Relaxed structures: Pm-3m TiTc(100) on Pmn21 Ag3PS4(100)

9 cells of TiTc(100) on 2 of Ag3PS4(100), with [001] along [01-1]; the film is strained by +4.6% and −0.9% in the plane and −1.1% along its normal. The learned potential PET-MAD placed the film on the substrate, for up to three pairs of terminations. DFT then relaxed up to 6 Å on each side of the interface, with the rest of the substrate held and the rest of the film rigid, and the same atoms of each slab alone.

The interface (36 Ag, 12 P, 48 S, 36 Tc and 36 Ti atoms), relaxed in r2SCAN+rVV10:
168
Lattice="6.4887 6.8547 0 -6.4887 6.8547 0 0 0 48" pbc="T T F"
S -4.183 4.721 7.329
S 2.306 4.721 7.329
Ag -3.85 9.336 7.943
Ag 2.639 9.336 7.943
S -1.231 5.432 8.661
S -1.231 12.287 8.661
P -3.252 5.496 8.951
P 3.236 5.496 8.951
S -4.103 7.39 9.209
S 2.385 7.39 9.209
Ag -0.203 0.552 9.629
Ag -0.203 7.407 9.629
S -3.801 4.559 10.733
S 2.688 4.559 10.733
Ag -2.941 8.976 10.792
Ag 3.548 8.976 10.792
Ag 0.139 4.883 10.902
Ag 0.138 11.738 10.902
S -0.501 2.406 11.216
S -0.501 9.261 11.216
P 0.167 1.339 12.87
Ag -3.265 5.852 12.87
Ag 3.223 5.852 12.87
S -0.699 6.331 12.87
S 5.789 6.331 12.87
S -4.282 8.176 12.87
P 0.167 8.193 12.87
S 2.207 8.176 12.87
S -0.468 2.363 14.545
S -0.468 9.218 14.545
Ag 0.337 4.81 14.557
Ag 0.337 11.664 14.557
S -3.712 4.492 14.973
S 2.776 4.492 14.973
Ag -2.907 8.9 14.962
Ag 3.581 8.9 14.962
Ag -0.021 1.003 16.648
P -3.078 5.516 16.648
S -1.038 5.533 16.648
P 3.411 5.516 16.648
S -3.943 7.378 16.648
S 2.545 7.378 16.648
Ag -0.021 7.857 16.648
S -1.038 12.388 16.648
S -3.712 4.492 18.323
S 2.776 4.492 18.323
Ag -2.907 8.9 18.335
Ag 3.581 8.9 18.335
Ag 0.337 4.81 18.74
Ag 0.337 11.664 18.74
S -0.468 2.363 18.752
S -0.468 9.218 18.752
P 0.167 1.339 20.427
Ag -3.265 5.852 20.427
Ag 3.223 5.852 20.427
S -0.699 6.331 20.427
S 5.789 6.331 20.427
S -4.282 8.176 20.427
P 0.167 8.193 20.427
S 2.207 8.176 20.427
S -0.468 2.363 22.102
Ag 0.337 4.81 22.114
S -0.468 9.218 22.102
Ag 0.337 11.664 22.114
S -3.712 4.492 22.53
S 2.776 4.492 22.53
Ag -2.907 8.9 22.519
Ag 3.581 8.9 22.519
Ag 0.102 0.873 24.091
P -3.051 5.442 24.208
P 3.377 5.526 24.245
S -1.006 5.38 24.341
S -3.831 7.35 24.285
S 2.584 7.446 24.276
Ag -0.343 7.998 24.316
S -1.032 12.3 24.268
Ag 4.206 8.72 25.649
S -3.829 4.26 25.706
S 2.658 4.631 25.937
Ag -0.797 10.422 25.894
S 0.08 2.346 26.312
Ag 0.71 6.219 26.613
Ag -3.358 7.542 26.811
S -0.903 8.187 26.815
Ag -1.587 4.317 27.098
S 5.595 6.216 27.559
P 0.655 0.804 27.715
Ag -4.764 5.28 27.902
S 2.087 9.52 28.272
Ag 0.917 3.874 28.412
Ag 2.903 5.989 28.393
S -1.429 5.8 29.239
P 0.831 8.195 29.28
S -1.274 10.744 29.321
S -1.425 1.615 29.417
S -3.526 8.385 29.351
Tc 0.788 1.484 30.101
Tc 5.204 6.11 30.054
Tc 3.069 3.715 30.199
Tc -1.383 3.77 30.224
Tc 0.684 6.105 30.15
Tc -3.458 6.189 30.218
Tc -1.298 8.398 30.185
Tc 0.893 10.575 30.197
Tc 2.947 8.384 30.277
Ti 0.794 3.772 31.742
Ti 2.996 6.036 31.721
Ti -5.696 6.077 31.697
Ti -3.498 3.817 31.802
Ti -1.351 6.102 31.838
Ti -1.318 10.659 31.83
Ti -1.358 1.462 31.891
Ti -3.533 8.372 31.867
Ti 0.826 8.363 31.863
Tc 0.805 1.518 33.272
Tc -1.353 3.809 33.275
Tc 2.977 3.801 33.258
Tc -3.523 6.106 33.273
Tc 0.823 6.071 33.258
Tc 5.144 6.08 33.256
Tc -1.339 8.375 33.29
Tc 2.978 8.356 33.296
Tc 0.831 10.665 33.284
Ti -1.36 1.522 34.822
Ti -3.516 3.825 34.808
Ti 0.813 3.812 34.781
Ti -5.675 6.088 34.781
Ti -1.349 6.101 34.801
Ti 2.969 6.071 34.777
Ti -3.515 8.384 34.809
Ti 0.816 8.37 34.809
Ti -1.351 10.661 34.8
Tc 0.813 1.521 36.333
Tc -1.35 3.805 36.333
Tc 2.976 3.805 36.333
Tc -3.513 6.09 36.333
Tc 0.813 6.09 36.333
Tc 5.139 6.09 36.333
Tc -1.35 8.375 36.333
Tc 2.976 8.375 36.333
Tc 0.813 10.66 36.333
Ti -1.347 1.522 37.805
Ti -3.51 3.807 37.805
Ti 0.816 3.807 37.805
Ti -5.673 6.092 37.805
Ti -1.347 6.092 37.805
Ti 2.979 6.092 37.805
Ti -3.51 8.377 37.805
Ti 0.816 8.377 37.805
Ti -1.347 10.662 37.805
Tc 0.814 1.52 39.446
Tc -1.348 3.805 39.446
Tc 2.977 3.805 39.446
Tc -3.511 6.09 39.446
Tc 0.815 6.09 39.446
Tc 5.14 6.09 39.446
Tc -1.348 8.374 39.446
Tc 2.977 8.374 39.446
Tc 0.815 10.659 39.446
Ti -1.346 1.518 40.706
Ti -3.509 3.803 40.706
Ti 0.817 3.803 40.706
Ti -5.672 6.088 40.706
Ti -1.346 6.088 40.706
Ti 2.98 6.088 40.706
Ti -3.509 8.373 40.706
Ti 0.817 8.373 40.706
Ti -1.346 10.658 40.706

The strained slab of Pm-3m TiTc(100) alone (36 Tc and 36 Ti atoms), relaxed in r2SCAN+rVV10:
72
Lattice="6.4887 6.8547 0 -6.4887 6.8547 0 0 0 24" pbc="T T F"
Tc -3.266 6.59 6.845
Tc 0.456 10.258 6.795
Tc 0.871 1.205 6.895
Tc -1.631 3.716 6.896
Tc 3.32 4.155 6.854
Tc 0.824 5.841 6.886
Tc 4.917 5.907 6.851
Tc -1.43 8.596 6.873
Tc 3.247 8.689 6.853
Ti 0.786 3.84 8.242
Ti -1.292 1.5 8.337
Ti -3.566 3.89 8.299
Ti -5.687 6.109 8.277
Ti -1.296 6.136 8.308
Ti 0.819 8.358 8.311
Ti 2.922 6.171 8.369
Ti -3.54 8.463 8.376
Ti -1.322 10.693 8.479
Tc 0.812 1.546 9.824
Tc -1.368 3.821 9.777
Tc 2.964 3.881 9.814
Tc 0.795 6.111 9.829
Tc 5.131 6.123 9.825
Tc -3.498 6.158 9.787
Tc -1.337 8.404 9.844
Tc 3.003 8.443 9.784
Tc 0.812 10.67 9.803
Ti -1.344 1.556 11.345
Ti 0.805 3.845 11.332
Ti -3.507 3.859 11.332
Ti -5.663 6.126 11.335
Ti -1.351 6.13 11.34
Ti 0.826 8.417 11.348
Ti 2.965 6.142 11.359
Ti -3.523 8.419 11.356
Ti -1.347 10.707 11.384
Tc 0.815 1.562 12.877
Tc -1.348 3.847 12.877
Tc 2.978 3.847 12.877
Tc -3.511 6.132 12.877
Tc 0.815 6.132 12.877
Tc 5.14 6.132 12.877
Tc -1.348 8.417 12.877
Tc 2.977 8.417 12.877
Tc 0.815 10.701 12.877
Ti -1.345 1.563 14.35
Ti -3.508 3.848 14.35
Ti 0.818 3.848 14.35
Ti -5.671 6.133 14.35
Ti -1.345 6.133 14.35
Ti 2.98 6.133 14.35
Ti -3.508 8.418 14.35
Ti 0.818 8.418 14.35
Ti -1.345 10.703 14.35
Tc 0.816 1.561 15.991
Tc -1.347 3.846 15.991
Tc 2.979 3.846 15.991
Tc -3.509 6.131 15.991
Tc 0.816 6.131 15.991
Tc 5.142 6.131 15.991
Tc -1.347 8.416 15.991
Tc 2.979 8.416 15.991
Tc 0.816 10.701 15.991
Ti -1.344 1.559 17.251
Ti -3.507 3.844 17.251
Ti 0.819 3.844 17.251
Ti -5.67 6.129 17.251
Ti -1.344 6.129 17.251
Ti 2.981 6.129 17.251
Ti -3.507 8.414 17.251
Ti 0.819 8.414 17.251
Ti -1.344 10.699 17.251

The interface (36 Ag, 12 P, 48 S, 36 Tc and 36 Ti atoms), relaxed in r2SCAN+rVV10:
168
Lattice="6.4887 6.8547 0 -6.4887 6.8547 0 0 0 48" pbc="T T F"
S -4.183 4.721 7.241
S 2.306 4.721 7.241
Ag -3.85 9.336 7.856
Ag 2.639 9.336 7.856
S -1.231 5.432 8.574
S -1.231 12.287 8.574
P -3.252 5.496 8.864
P 3.236 5.496 8.864
S -4.103 7.39 9.122
S 2.385 7.39 9.122
Ag -0.203 0.552 9.542
Ag -0.203 7.407 9.542
S -3.801 4.559 10.646
S 2.688 4.559 10.646
Ag -2.941 8.976 10.705
Ag 3.548 8.976 10.705
Ag 0.139 4.883 10.815
Ag 0.138 11.738 10.815
S -0.501 2.406 11.129
S -0.501 9.261 11.129
P 0.167 1.339 12.783
Ag -3.265 5.852 12.783
Ag 3.223 5.852 12.783
S -0.699 6.331 12.783
S 5.789 6.331 12.783
S -4.282 8.176 12.783
P 0.167 8.193 12.783
S 2.207 8.176 12.783
S -0.468 2.363 14.458
Ag 0.337 4.81 14.47
S -0.468 9.218 14.458
Ag 0.337 11.664 14.47
S -3.712 4.492 14.886
S 2.776 4.492 14.886
Ag -2.907 8.9 14.875
Ag 3.581 8.9 14.875
Ag -0.021 1.003 16.561
P -3.078 5.516 16.561
S -1.038 5.533 16.561
P 3.411 5.516 16.561
S -3.943 7.378 16.561
S 2.545 7.378 16.561
Ag -0.021 7.857 16.561
S -1.038 12.388 16.561
S -3.712 4.492 18.236
S 2.776 4.492 18.236
Ag -2.907 8.9 18.248
Ag 3.581 8.9 18.248
S -0.468 2.363 18.665
Ag 0.337 4.81 18.653
S -0.468 9.218 18.665
Ag 0.337 11.664 18.653
P 0.167 1.339 20.34
Ag -3.265 5.852 20.34
Ag 3.223 5.852 20.34
S -0.699 6.331 20.34
S 5.789 6.331 20.34
S -4.282 8.176 20.34
P 0.167 8.193 20.34
S 2.207 8.176 20.34
S -0.468 2.363 22.015
Ag 0.337 4.81 22.026
S -0.468 9.218 22.015
Ag 0.337 11.664 22.026
S -3.712 4.492 22.443
S 2.776 4.492 22.443
Ag -2.907 8.9 22.432
Ag 3.581 8.9 22.432
Ag -0.239 0.81 23.956
S -3.966 7.285 23.974
Ag -0.282 7.787 24.041
S 2.523 7.438 24.117
P -3.098 5.429 24.166
P 3.23 5.499 24.186
S -1.05 5.321 24.366
S -1.195 12.135 24.39
S -3.863 4.428 25.802
S 2.286 4.639 25.785
Ag 3.998 8.572 25.763
Ag -3.953 8.825 25.992
S -0.057 1.716 26.384
Ag -5.436 6.249 26.442
S -0.047 8.675 26.367
Ag 0.83 6.417 26.786
Ag -1.434 11.486 26.825
Ag -1.289 4.177 26.875
P -1.95 8.951 27.311
S 3.093 8.291 28.329
Ag -2.258 6.886 28.459
Ag -0.069 0.543 28.656
S 0.138 5.243 29.131
S 2.156 2.612 29.24
P -1.939 2.72 29.191
S -4.222 5.082 29.247
S 4.345 5.115 29.229
S 0.154 9.501 29.337
Ti -2.07 9.5 29.99
Ti 2.274 9.59 30.303
Ti 0.056 11.811 30.297
Ti -2.066 4.928 30.374
Ti 2.226 4.903 30.377
Ti -4.256 7.265 30.382
Ti 0.107 7.31 30.373
Ti 4.211 7.272 30.357
Ti 0.095 2.692 30.456
Tc 0.054 0.387 31.745
Tc -2.082 7.264 31.726
Tc -2.106 2.682 31.795
Tc 2.242 2.679 31.791
Tc -4.251 4.996 31.792
Tc 0.074 4.981 31.804
Tc 4.388 4.961 31.786
Tc 2.213 7.246 31.817
Tc 0.076 9.559 31.815
Ti 4.397 7.245 33.345
Ti -4.265 7.253 33.343
Ti 0.056 7.272 33.344
Ti -2.089 9.537 33.281
Ti 2.222 9.569 33.349
Ti 0.053 11.819 33.324
Ti 0.071 2.671 33.374
Ti 2.238 4.934 33.356
Ti -2.096 4.973 33.357
Tc 0.062 0.383 34.843
Tc -2.099 2.671 34.838
Tc 2.232 2.668 34.84
Tc -4.259 4.961 34.833
Tc 0.065 4.961 34.835
Tc 4.388 4.954 34.837
Tc -2.099 7.248 34.837
Tc 2.224 7.245 34.856
Tc 0.059 9.534 34.853
Ti 0.061 2.67 36.356
Ti -2.102 4.955 36.356
Ti 2.224 4.955 36.356
Ti -4.265 7.239 36.356
Ti 0.061 7.239 36.356
Ti 4.386 7.239 36.356
Ti -2.102 9.524 36.356
Ti 2.224 9.524 36.356
Ti 0.061 11.809 36.356
Tc 0.065 0.387 37.907
Tc -2.098 2.672 37.907
Tc 2.228 2.672 37.907
Tc -4.261 4.957 37.907
Tc 0.065 4.957 37.907
Tc 4.391 4.957 37.907
Tc -2.098 7.242 37.907
Tc 2.228 7.242 37.907
Tc 0.065 9.527 37.907
Ti 0.066 2.673 39.445
Ti -2.097 4.958 39.445
Ti 2.229 4.958 39.445
Ti -4.26 7.243 39.445
Ti 0.066 7.243 39.445
Ti 4.392 7.243 39.445
Ti -2.097 9.528 39.445
Ti 2.229 9.528 39.445
Ti 0.066 11.813 39.445
Tc 0.065 0.391 40.731
Tc -2.097 2.676 40.731
Tc 2.228 2.676 40.731
Tc -4.26 4.961 40.731
Tc 0.066 4.961 40.731
Tc 4.391 4.961 40.731
Tc -2.097 7.246 40.731
Tc 2.228 7.246 40.731
Tc 0.065 9.531 40.731

The strained slab of Pm-3m TiTc(100) alone (36 Tc and 36 Ti atoms), relaxed in r2SCAN+rVV10:
72
Lattice="6.4887 6.8547 0 -6.4887 6.8547 0 0 0 24" pbc="T T F"
Ti 0.002 2.571 6.824
Ti -2.161 4.856 6.824
Ti 2.165 4.856 6.824
Ti -4.324 7.141 6.824
Ti 0.002 7.141 6.824
Ti 4.328 7.141 6.824
Ti -2.161 9.426 6.824
Ti 2.165 9.426 6.824
Ti 0.002 11.711 6.824
Tc 0.001 0.287 8.122
Tc -2.162 2.572 8.122
Tc 2.164 2.572 8.122
Tc -4.325 4.857 8.122
Tc 0.001 4.857 8.122
Tc 4.327 4.857 8.122
Tc -2.162 7.142 8.122
Tc 2.164 7.142 8.122
Tc 0.001 9.427 8.122
Ti 0 2.573 9.763
Ti -2.163 4.857 9.763
Ti 2.163 4.857 9.763
Ti -4.325 7.142 9.763
Ti 0 7.142 9.763
Ti 4.326 7.142 9.763
Ti -2.163 9.427 9.763
Ti 2.163 9.427 9.763
Ti 0 11.712 9.763
Tc 0 0.288 11.245
Tc -2.163 2.573 11.245
Tc 2.163 2.573 11.245
Tc -4.326 4.858 11.245
Tc 0 4.858 11.245
Tc 4.326 4.858 11.245
Tc -2.163 7.143 11.245
Tc 2.163 7.143 11.245
Tc 0 9.428 11.245
Ti -0.001 2.574 12.763
Ti -2.164 4.858 12.763
Ti 2.162 4.858 12.763
Ti -4.327 7.143 12.763
Ti -0.001 7.143 12.763
Ti 4.325 7.143 12.763
Ti -2.164 9.428 12.763
Ti 2.162 9.428 12.763
Ti -0.001 11.713 12.763
Tc 0.003 0.291 14.314
Tc -2.16 2.576 14.314
Tc 2.166 2.576 14.314
Tc -4.322 4.861 14.314
Tc 0.003 4.861 14.314
Tc 4.329 4.861 14.314
Tc -2.16 7.146 14.314
Tc 2.166 7.146 14.314
Tc 0.003 9.431 14.314
Ti 0.005 2.577 15.851
Ti -2.158 4.862 15.851
Ti 2.168 4.862 15.851
Ti -4.321 7.147 15.851
Ti 0.005 7.147 15.851
Ti 4.331 7.147 15.851
Ti -2.158 9.432 15.851
Ti 2.168 9.432 15.851
Ti 0.005 11.717 15.851
Tc 0.004 0.295 17.138
Tc -2.159 2.58 17.138
Tc 2.167 2.58 17.138
Tc -4.322 4.865 17.138
Tc 0.004 4.865 17.138
Tc 4.33 4.865 17.138
Tc -2.159 7.15 17.138
Tc 2.167 7.15 17.138
Tc 0.004 9.435 17.138
